Relaxed surfaces of YMgCo2Ni2 (Imm2)

Miller indices refer to the conventional cell with roughly a = 4.9 Å, b = 4.9 Å, c = 7.0 Å. A slab's termination, or an adsorbate's site, needn't be the most stable one. Unless it was free, the lattice is the bulk crystal's, which may come from another functional.

A (100) slab (8 Co, 4 Mg, 8 Ni and 4 Y atoms, net moment 15.6 μB), relaxed in r2SCAN:
24
Lattice="5.0532 0 0 0 7.0071 0 0 0 25.0317" pbc="T T F"
Co 0 4.185 7.824
Y 0 0.102 8.688
Mg 2.527 5.062 8.73
Ni 1.284 2.643 9.086
Ni 3.769 2.643 9.086
Co 2.527 0.87 10.038
Co 0 4.489 10.103
Ni 1.28 6.191 11.204
Ni 3.774 6.191 11.204
Mg 0 1.808 11.258
Y 2.527 3.534 11.412
Co 2.527 0.915 12.53
Co 0 4.419 12.501
Y 0 0.03 13.62
Ni 1.247 2.687 13.828
Ni 3.806 2.687 13.828
Mg 2.527 5.312 13.774
Co 2.527 0.986 14.929
Co 0 4.374 14.993
Ni 1.242 6.146 15.946
Ni 3.811 6.146 15.946
Mg 0 1.558 16.301
Y 2.527 3.605 16.344
Co 2.527 0.682 17.208

A (100) slab with CO2H added as an adsorbate (1 C, 16 Co, 1 H, 8 Mg, 16 Ni, 2 O and 8 Y atoms, net moment 30 μB), relaxed in r2SCAN with the first 26 atoms held:
52
Lattice="5.0532 7.0071 0 -5.0532 7.0071 0 0 0 25.0317" pbc="T T F"
Co 0 4.185 6.574
Co 0 11.193 6.574
Y 0 0.102 7.438
Y 0 7.109 7.438
Mg -2.527 5.062 7.48
Mg 2.527 5.062 7.48
Ni -1.284 2.643 7.836
Ni 1.284 2.643 7.836
Ni -1.284 9.65 7.836
Ni 1.284 9.65 7.836
Co -2.527 7.878 8.788
Co 2.527 7.878 8.788
Co 0 4.489 8.853
Co 0 11.496 8.853
Mg 0 1.808 10.008
Ni -3.774 6.191 9.954
Ni -1.28 6.191 9.954
Ni 1.28 6.191 9.954
Ni 3.774 6.191 9.954
Mg 0 8.815 10.008
Y -2.527 3.534 10.162
Y 2.527 3.534 10.162
Co 0 4.419 11.251
Co -2.527 7.922 11.28
Co 2.527 7.922 11.28
Co 0 11.426 11.251
Y -0.004 0.031 12.37
Y 0.004 7.038 12.37
Mg -2.527 5.319 12.517
Ni -1.252 2.697 12.582
Ni 1.243 2.698 12.585
Mg 2.526 5.27 12.572
Ni -1.245 9.704 12.585
Ni 1.251 9.705 12.582
Co -2.528 8.02 13.664
Co 2.526 8.005 13.681
Co 0.008 4.374 13.759
Co -0.01 11.379 13.76
Ni -3.797 6.17 14.678
Ni -1.257 6.171 14.678
Ni 1.237 6.157 14.699
Ni 3.815 6.156 14.699
Mg 0.005 1.567 15.024
Mg -0.006 8.575 15.024
Y -2.526 3.633 15.098
Y 2.526 3.658 15.312
Co 2.526 7.709 15.958
Co -2.529 7.767 15.97
C -2.517 8.985 17.447
O -2.514 10.254 17.518
O -2.509 8.35 18.636
H -2.506 9.035 19.329

A (100) slab with CO2H added as an adsorbate (1 C, 16 Co, 1 H, 8 Mg, 16 Ni, 2 O and 8 Y atoms, net moment 29.9 μB), relaxed in r2SCAN with the first 26 atoms held:
52
Lattice="5.0532 7.0071 0 -5.0532 7.0071 0 0 0 25.0317" pbc="T T F"
Co 0 4.185 6.574
Co 0 11.193 6.574
Y 0 0.102 7.438
Y 0 7.109 7.438
Mg -2.527 5.062 7.48
Mg 2.527 5.062 7.48
Ni -1.284 2.643 7.836
Ni 1.284 2.643 7.836
Ni -1.284 9.65 7.836
Ni 1.284 9.65 7.836
Co -2.527 7.878 8.788
Co 2.527 7.878 8.788
Co 0 4.489 8.853
Co 0 11.496 8.853
Mg 0 1.808 10.008
Ni -3.774 6.191 9.954
Ni -1.28 6.191 9.954
Ni 1.28 6.191 9.954
Ni 3.774 6.191 9.954
Mg 0 8.815 10.008
Y -2.527 3.534 10.162
Y 2.527 3.534 10.162
Co 0 4.419 11.251
Co -2.527 7.922 11.28
Co 2.527 7.922 11.28
Co 0 11.426 11.251
Y -0.002 0.049 12.411
Y 0.001 7.036 12.358
Mg -2.538 5.315 12.51
Mg 2.54 5.294 12.545
Ni -1.249 2.673 12.589
Ni 1.254 2.668 12.593
Ni -1.246 9.697 12.575
Ni 1.247 9.69 12.57
Co 0.001 4.363 13.669
Co -2.512 7.986 13.673
Co 2.538 7.993 13.697
Co -0.028 11.371 13.763
Ni -3.798 6.117 14.695
Ni -1.238 6.095 14.656
Ni 1.222 6.134 14.667
Ni 3.798 6.131 14.733
Mg -0.041 8.589 15.007
Y -2.546 3.608 15.081
Mg 0.015 1.496 15.217
Y 2.394 3.601 15.191
Co -2.461 7.635 15.939
Co 2.466 7.67 15.969
O 0.94 2.66 16.766
C -3.269 8.735 17.174
O -3.176 8.646 18.51
H 1.25 2.278 18.893

A (100) slab with CO2H added as an adsorbate (1 C, 16 Co, 1 H, 8 Mg, 16 Ni, 2 O and 8 Y atoms, net moment 30.4 μB), relaxed in r2SCAN with the first 26 atoms held:
52
Lattice="5.0532 7.0071 0 -5.0532 7.0071 0 0 0 25.0317" pbc="T T F"
Co 0 4.185 6.574
Co 0 11.193 6.574
Y 0 0.102 7.438
Y 0 7.109 7.438
Mg -2.527 5.062 7.48
Mg 2.527 5.062 7.48
Ni -1.284 2.643 7.836
Ni 1.284 2.643 7.836
Ni -1.284 9.65 7.836
Ni 1.284 9.65 7.836
Co -2.527 7.878 8.788
Co 2.527 7.878 8.788
Co 0 4.489 8.853
Co 0 11.496 8.853
Mg 0 1.808 10.008
Ni -3.774 6.191 9.954
Ni -1.28 6.191 9.954
Ni 1.28 6.191 9.954
Ni 3.774 6.191 9.954
Mg 0 8.815 10.008
Y -2.527 3.534 10.162
Y 2.527 3.534 10.162
Co 0 4.419 11.251
Co -2.527 7.922 11.28
Co 2.527 7.922 11.28
Co 0 11.426 11.251
Y 0 0.031 12.363
Y 0 7.038 12.363
Mg 2.526 5.319 12.518
Ni -1.25 2.691 12.582
Ni 1.247 2.697 12.575
Mg -2.527 5.282 12.555
Ni -1.248 9.704 12.575
Ni 1.249 9.698 12.582
Co -2.527 8.009 13.668
Co 2.526 8.032 13.723
Co -0.009 4.378 13.75
Co 0.007 11.385 13.75
Ni -3.812 6.168 14.685
Ni -1.244 6.167 14.685
Ni 1.243 6.154 14.675
Ni 3.808 6.155 14.675
Mg -0.008 1.579 14.992
Mg 0.005 8.585 14.992
Y 2.525 3.622 15.092
Y -2.529 3.684 15.28
Co 2.525 7.607 16.017
Co -2.528 7.717 15.951
O 2.519 10.415 17.507
O 2.52 8.205 17.854
C 2.517 9.397 18.247
H 2.513 9.561 19.333

A (100) slab with CO2H added as an adsorbate (1 C, 16 Co, 1 H, 8 Mg, 16 Ni, 2 O and 8 Y atoms, net moment 30.2 μB), relaxed in r2SCAN with the first 26 atoms held:
52
Lattice="5.0532 7.0071 0 -5.0532 7.0071 0 0 0 25.0317" pbc="T T F"
Co 0 4.185 6.574
Co 0 11.193 6.574
Y 0 0.102 7.438
Y 0 7.109 7.438
Mg -2.527 5.062 7.48
Mg 2.527 5.062 7.48
Ni -1.284 2.643 7.836
Ni 1.284 2.643 7.836
Ni -1.284 9.65 7.836
Ni 1.284 9.65 7.836
Co -2.527 7.878 8.788
Co 2.527 7.878 8.788
Co 0 4.489 8.853
Co 0 11.496 8.853
Mg 0 1.808 10.008
Ni -3.774 6.191 9.954
Ni -1.28 6.191 9.954
Ni 1.28 6.191 9.954
Ni 3.774 6.191 9.954
Mg 0 8.815 10.008
Y -2.527 3.534 10.162
Y 2.527 3.534 10.162
Co 0 4.419 11.251
Co -2.527 7.922 11.28
Co 2.527 7.922 11.28
Co 0 11.426 11.251
Y -0.001 7.033 12.343
Y 0.005 0.044 12.399
Mg 2.541 5.321 12.513
Ni -1.248 2.677 12.613
Ni 1.246 2.679 12.599
Mg -2.538 5.275 12.568
Ni -1.25 9.698 12.571
Ni 1.249 9.706 12.592
Co -0.004 4.391 13.66
Co -2.542 8.004 13.697
Co 2.521 8.003 13.683
Co 0.016 11.381 13.772
Ni -3.805 6.14 14.731
Ni -1.215 6.144 14.667
Ni 1.239 6.112 14.662
Ni 3.794 6.144 14.718
Mg -0.005 8.613 14.945
Mg 0.01 1.507 15.137
Y 2.525 3.638 15.092
Y -2.416 3.646 15.29
Co 2.415 7.657 15.944
Co -2.454 7.656 15.963
O -0.743 2.619 16.639
O 2.136 9.212 17.124
C 3.408 8.816 17.228
H 3.709 8.301 18.146

A (100) slab with CO2H added as an adsorbate (1 C, 16 Co, 1 H, 8 Mg, 16 Ni, 2 O and 8 Y atoms, net moment 30.7 μB), relaxed in r2SCAN with the first 26 atoms held:
52
Lattice="5.0532 7.0071 0 -5.0532 7.0071 0 0 0 25.0317" pbc="T T F"
Co 0 4.185 6.574
Co 0 11.193 6.574
Y 0 0.102 7.438
Y 0 7.109 7.438
Mg -2.527 5.062 7.48
Mg 2.527 5.062 7.48
Ni -1.284 2.643 7.836
Ni 1.284 2.643 7.836
Ni -1.284 9.65 7.836
Ni 1.284 9.65 7.836
Co -2.527 7.878 8.788
Co 2.527 7.878 8.788
Co 0 4.489 8.853
Co 0 11.496 8.853
Mg 0 1.808 10.008
Ni -3.774 6.191 9.954
Ni -1.28 6.191 9.954
Ni 1.28 6.191 9.954
Ni 3.774 6.191 9.954
Mg 0 8.815 10.008
Y -2.527 3.534 10.162
Y 2.527 3.534 10.162
Co 0 4.419 11.251
Co -2.527 7.922 11.28
Co 2.527 7.922 11.28
Co 0 11.426 11.251
Y -0.006 0.078 12.428
Y 0.001 7.064 12.389
Mg -2.539 5.319 12.53
Mg 2.548 5.309 12.501
Ni -1.265 2.665 12.593
Ni 1.253 2.667 12.574
Ni -1.242 9.682 12.574
Ni 1.259 9.675 12.598
Co -0.014 4.346 13.648
Co 2.545 7.933 13.653
Co -2.528 8 13.704
Co 0.027 11.361 13.721
Ni 1.214 6.019 14.63
Ni -3.816 6.148 14.715
Ni 3.828 6.07 14.72
Ni -1.213 6.154 14.674
Y 2.544 3.581 15.076
Y -2.444 3.665 15.186
Mg 0.122 8.554 15.214
Mg -0.079 1.456 15.388
Co 2.473 7.401 15.933
Co -2.482 7.661 15.974
O -1.16 2.588 16.739
O 1.641 9.104 16.672
C 2.898 8.776 17.193
H 2.895 8.591 18.272
